Relaxed crystal structures

AgCd3GaS5 (P1), relaxed in r2SCAN+rVV10:
{"group": "P1", "cell": {"a": 6.627, "b": 6.999, "c": 10.722, "alpha": 70.86, "beta": 90.01, "gamma": 89.97}, "sites": [["Ag", "1a", 0, 0, 0], ["Ag", "1a", 0.4956, 0.1468, 0.407], ["Cd", "1a", 0.0001, 0.8033, 0.4043], ["Cd", "1a", 0.0046, 0.4174, 0.2117], ["Cd", "1a", 0.4928, 0.3387, 1.0143], ["Cd", "1a", 0.5052, 0.935, 0.8143], ["Cd", "1a", 0.5064, 0.53, 0.5944], ["Cd", "1a", 0.998, 0.6003, 0.8076], ["Ga", "1a", 0.0009, 0.1953, 0.6068], ["Ga", "1a", 0.5036, 0.7414, 0.2065], ["S", "1a", 0.1147, 0.1387, 0.4221], ["S", "1a", 0.1192, 0.5067, 0.6051], ["S", "1a", 0.1163, 0.339, 1.0123], ["S", "1a", 0.1223, 0.9531, 0.7883], ["S", "1a", 0.1597, 0.7501, 0.2056], ["S", "1a", 0.6195, 0.9899, 0.0247], ["S", "1a", 0.6169, 0.5978, 0.8014], ["S", "1a", 0.6175, 0.8087, 0.3891], ["S", "1a", 0.6211, 0.4355, 0.209], ["S", "1a", 0.6579, 0.1915, 0.6109]]}

AgZn3GaSe5 (P1), relaxed in r2SCAN+rVV10:
{"group": "P1", "cell": {"a": 6.634, "b": 6.963, "c": 10.652, "alpha": 70.97, "beta": 90, "gamma": 89.96}, "sites": [["Ag", "1a", 0, 0, 0], ["Ag", "1a", 0.4976, 0.1337, 0.4036], ["Zn", "1a", 0.0049, 0.7844, 0.4093], ["Zn", "1a", 0.0063, 0.4086, 0.2001], ["Zn", "1a", 0.4959, 0.3438, 0.9986], ["Zn", "1a", 0.5091, 0.9236, 0.8099], ["Zn", "1a", 0.5132, 0.5235, 0.6038], ["Zn", "1a", 1.0033, 0.5953, 0.8046], ["Ga", "1a", 0.0056, 0.191, 0.6012], ["Ga", "1a", 0.5053, 0.7257, 0.2045], ["Se", "1a", 0.105, 0.1274, 0.4015], ["Se", "1a", 0.1371, 0.5167, 0.6072], ["Se", "1a", 0.1332, 0.3522, 1.0033], ["Se", "1a", 0.1393, 0.9289, 0.7886], ["Se", "1a", 0.142, 0.7247, 0.2147], ["Se", "1a", 0.6072, 0.9999, 0.0096], ["Se", "1a", 0.6343, 0.5993, 0.7993], ["Se", "1a", 0.6358, 0.7784, 0.4024], ["Se", "1a", 0.6371, 0.4126, 0.1914], ["Se", "1a", 0.6428, 0.1907, 0.6177]]}

Zn3AuGaS5 (P1), relaxed in r2SCAN+rVV10:
{"group": "P1", "cell": {"a": 6.335, "b": 6.608, "c": 10.091, "alpha": 71.05, "beta": 89.85, "gamma": 89.65}, "sites": [["Au", "1a", 0, 0, 0], ["Au", "1a", 0.505, 0.134, 0.3789], ["Zn", "1a", 0.0297, 0.7659, 0.3837], ["Zn", "1a", 0.0356, 0.3885, 0.1759], ["Zn", "1a", 0.5297, 0.3241, 0.9749], ["Zn", "1a", 0.53, 0.9051, 0.78], ["Zn", "1a", 0.5389, 0.5078, 0.5776], ["Zn", "1a", 1.0313, 0.5837, 0.7793], ["Ga", "1a", 0.0335, 0.1716, 0.5816], ["Ga", "1a", 0.5335, 0.7071, 0.1825], ["S", "1a", 0.1272, 0.1079, 0.3801], ["S", "1a", 0.1641, 0.4987, 0.5823], ["S", "1a", 0.1682, 0.34, 0.9772], ["S", "1a", 0.1629, 0.9151, 0.7703], ["S", "1a", 0.1734, 0.7041, 0.1907], ["S", "1a", 0.626, 0.9774, -0.016], ["S", "1a", 0.6636, 0.5807, 0.7743], ["S", "1a", 0.6626, 0.765, 0.3773], ["S", "1a", 0.6684, 0.3953, 0.168], ["S", "1a", 0.6729, 0.174, 0.5923]]}

AgCd3InS5 (P1), relaxed in r2SCAN+rVV10:
{"group": "P1", "cell": {"a": 6.733, "b": 7.135, "c": 10.905, "alpha": 70.9, "beta": 89.99, "gamma": 89.96}, "sites": [["Ag", "1a", 0, 0, 0], ["Ag", "1a", 0.4971, 0.137, 0.4014], ["Cd", "1a", -0.0009, 0.7992, 0.4005], ["Cd", "1a", 0.003, 0.4039, 0.2007], ["Cd", "1a", 0.4944, 0.3348, 0.0036], ["Cd", "1a", 0.5023, 0.93, 0.807], ["Cd", "1a", 0.5057, 0.53, 0.599], ["Cd", "1a", 0.9993, 0.5951, 0.8073], ["In", "1a", -0.0016, 0.1929, 0.602], ["In", "1a", 0.501, 0.7322, 0.2019], ["S", "1a", 0.12, 0.1321, 0.4055], ["S", "1a", 0.1236, 0.5223, 0.6026], ["S", "1a", 0.1229, 0.3331, 0.004], ["S", "1a", 0.1246, 0.9358, 0.7964], ["S", "1a", 0.1341, 0.7359, 0.2026], ["S", "1a", 0.6227, 0.9969, 0.0083], ["S", "1a", 0.6231, 0.5982, 0.8], ["S", "1a", 0.6221, 0.7999, 0.3976], ["S", "1a", 0.6253, 0.4076, 0.2019], ["S", "1a", 0.632, 0.1934, 0.605]]}
